Relaxed structures: Pm-3n W(111) on R-3m Bi2Se3(0001)

1 cell of W(111) on 3 of Bi2Se3(0001), with [1-10] along [10-10]; the film is strained by +0.9% and +0.9% in the plane and −0.7% along its normal. The learned potential PET-MAD placed the film on the substrate, for up to three pairs of terminations. DFT then relaxed up to 6 Å on each side of the interface, with the rest of the substrate held and the rest of the film rigid, and the same atoms of each slab alone.

The interface (Bi18Se27W32), relaxed in r2SCAN+rVV10:
77
Lattice="0 7.1838 0 -6.2213 -3.5919 0 0 0 53.76" pbc="T T F"
Se -6.213 -3.585 7.364
Se -4.139 0.007 7.364
Se -2.066 3.599 7.364
Bi -4.141 -2.388 8.903
Bi -6.215 1.204 8.903
Bi -2.067 1.204 8.903
Se -6.216 -1.194 10.84
Se -2.069 -1.194 10.84
Se -4.143 2.398 10.84
Bi -4.148 0 12.759
Bi 0 0 12.759
Bi -2.074 3.592 12.759
Se -4.148 -2.395 14.318
Se -2.074 1.197 14.318
Se 0 4.789 14.318
Se -2.074 -1.197 17.064
Se -4.148 2.395 17.064
Se 0 2.395 17.064
Bi -4.148 0 18.623
Bi 0 0 18.623
Bi -2.074 3.592 18.623
Se -4.148 -2.395 20.558
Se -2.074 1.197 20.558
Se 0 4.789 20.558
Bi -2.074 -1.197 22.494
Bi -4.148 2.395 22.494
Bi 0 2.395 22.494
Se -4.148 0 24.052
Se 0 0 24.052
Se -2.074 3.592 24.052
Se -4.148 -2.395 26.799
Se -2.074 1.197 26.799
Se 0 4.789 26.799
Bi -2.074 -1.197 28.358
Bi -4.148 2.395 28.358
Bi 0 2.395 28.358
Se -2.071 3.558 30.216
Se -4.13 0.023 30.263
Se -0.08 0.084 30.394
Bi -5.692 1.396 32.026
Bi -4.106 4.136 31.986
Se -5.311 -0.932 33.948
Se -1.993 5.599 34.001
Bi -1.784 1.772 34.168
Se -4.614 2.461 35.353
W -3.742 -0.746 35.911
W -0.907 -0.335 36.01
W -2.025 4.112 36.01
W -0.135 2.282 36.514
W -2.826 1.332 37.263
W -5.902 1.363 37.341
W -4.285 4.071 37.322
W -2.24 5.845 38.112
W -0.174 0.5 38.748
W -4.847 -0.445 38.762
W -1.705 3.092 38.761
W -4.32 2.251 39.453
W -2.251 0.459 40.203
W -3.804 4.933 40.205
W -0.694 4.931 40.189
W -0.168 2.246 40.927
W -4.32 0.455 41.65
W -5.867 3.137 41.651
W -2.773 3.136 41.653
W -2.246 5.835 42.356
W -4.852 -2.217 43.075
W -1.694 1.339 43.075
W -0.192 4.014 43.073
W -4.316 2.244 43.76
W -3.748 -0.432 44.564
W -2.288 4.071 44.568
W -0.698 6.677 44.569
W -0.175 2.247 45.254
W -5.704 1.238 45.817
W -2.755 1.534 45.819
W -4.501 3.963 45.811
W -2.244 5.84 46.416

The strained slab of Pm-3n W(111) alone (W32), relaxed in r2SCAN+rVV10:
32
Lattice="0 7.1838 0 -6.2213 -3.5919 0 0 0 24" pbc="T T F"
W -3.831 -0.796 6.836
W -0.921 -0.252 6.838
W -1.91 4.154 6.832
W -0.151 2.233 7.348
W -2.811 1.299 8.023
W -5.846 1.41 8.028
W -4.229 3.986 8.023
W -2.221 5.823 8.843
W -4.853 -0.44 9.512
W -0.108 0.459 9.508
W -1.703 3.082 9.512
W -4.295 2.23 10.199
W -2.219 0.44 10.942
W -3.784 4.92 10.938
W -0.662 4.919 10.942
W -0.147 2.228 11.674
W -4.295 0.441 12.393
W -5.842 3.123 12.394
W -2.749 3.122 12.396
W -2.222 5.821 13.099
W -4.827 -2.231 13.818
W -1.67 1.325 13.818
W -0.168 4 13.816
W -4.292 2.23 14.503
W -3.723 -0.446 15.307
W -2.263 4.057 15.311
W -0.674 6.663 15.312
W -0.151 2.233 15.997
W -5.679 1.224 16.56
W -2.73 1.52 16.562
W -4.476 3.949 16.554
W -2.22 5.826 17.16

The interface (Bi18Se27W32), relaxed in r2SCAN+rVV10:
77
Lattice="0 7.1838 0 -6.2213 -3.5919 0 0 0 51.84" pbc="T T F"
Se -6.213 -3.585 6.56
Se -4.139 0.007 6.56
Se -2.066 3.599 6.56
Bi -4.141 -2.388 8.098
Bi -6.215 1.204 8.098
Bi -2.067 1.204 8.098
Se -6.216 -1.194 10.035
Se -2.069 -1.194 10.035
Se -4.143 2.398 10.035
Bi -4.148 0 11.954
Bi 0 0 11.954
Bi -2.074 3.592 11.954
Se -4.148 -2.395 13.513
Se -2.074 1.197 13.513
Se 0 4.789 13.513
Se -2.074 -1.197 16.259
Se -4.148 2.395 16.259
Se 0 2.395 16.259
Bi -4.148 0 17.818
Bi 0 0 17.818
Bi -2.074 3.592 17.818
Se -4.148 -2.395 19.754
Se -2.074 1.197 19.754
Se 0 4.789 19.754
Bi -2.074 -1.197 21.689
Bi -4.148 2.395 21.689
Bi 0 2.395 21.689
Se -4.148 0 23.248
Se 0 0 23.248
Se -2.074 3.592 23.248
Se -4.148 -2.395 25.995
Se -2.074 1.197 25.995
Se 0 4.789 25.995
Bi -2.074 -1.197 27.553
Bi -4.148 2.395 27.553
Bi 0 2.395 27.553
Se -4.182 0.02 29.427
Se -0.008 0.079 29.493
Se -2.116 3.575 29.535
Bi -2.043 0.848 31.106
Bi -3.464 4.872 31.55
Bi -0.622 5.463 32.432
Se -0.859 2.354 33.488
Se -3.544 -0.566 34.191
Se -4.372 2.746 34.282
W -2.346 4.308 34.573
W -0.445 6.072 35.411
W -5.438 -1.826 35.471
W -2.143 1.438 35.479
W -4.751 0.763 36.123
W -2.61 -1.119 36.811
W -1.12 3.433 36.823
W -4.186 3.511 36.832
W -0.587 0.736 37.572
W -4.711 -1.034 38.266
W -3.211 1.648 38.268
W -0.063 5.229 38.275
W -2.652 4.34 38.985
W -2.136 -0.148 39.7
W -0.59 2.545 39.71
W -5.258 3.457 39.714
W -4.732 0.75 40.428
W -4.214 -1.949 41.167
W -2.655 2.55 41.166
W -1.11 5.243 41.168
W -0.586 0.751 41.894
W -3.193 -0.096 42.582
W -4.77 2.508 42.578
W -0.014 3.429 42.579
W -2.658 4.342 43.241
W -5.253 -2.028 44.06
W -2.063 1.685 44.055
W -0.652 6.178 44.057
W -4.734 0.751 44.782
W -2.95 -1.16 45.252
W -3.962 3.247 45.254
W -1.058 3.751 45.252

The strained slab of Pm-3n W(111) alone (W32), relaxed in r2SCAN+rVV10:
32
Lattice="0 7.1838 0 -6.2213 -3.5919 0 0 0 24" pbc="T T F"
W -2.69 4.37 6.815
W -5.44 -1.794 7.474
W -2.218 1.47 7.472
W -0.429 6.223 7.471
W -4.766 0.772 8.002
W -2.652 -1.054 8.68
W -1.187 3.445 8.68
W -4.242 3.518 8.682
W -0.619 0.772 9.512
W -4.742 -1.003 10.19
W -3.239 1.684 10.188
W -0.093 5.234 10.185
W -2.693 4.364 10.897
W -2.165 -0.134 11.612
W -0.632 2.565 11.614
W -5.282 3.48 11.616
W -4.766 0.773 12.335
W -4.248 -1.926 13.074
W -2.688 2.572 13.073
W -1.144 5.265 13.075
W -0.62 0.773 13.801
W -3.227 -0.073 14.489
W -4.804 2.531 14.485
W -0.048 3.452 14.486
W -2.692 4.365 15.148
W -5.287 -2.005 15.967
W -2.097 1.708 15.962
W -0.686 6.201 15.964
W -4.768 0.773 16.689
W -2.984 -1.138 17.159
W -3.996 3.27 17.16
W -1.091 3.774 17.159
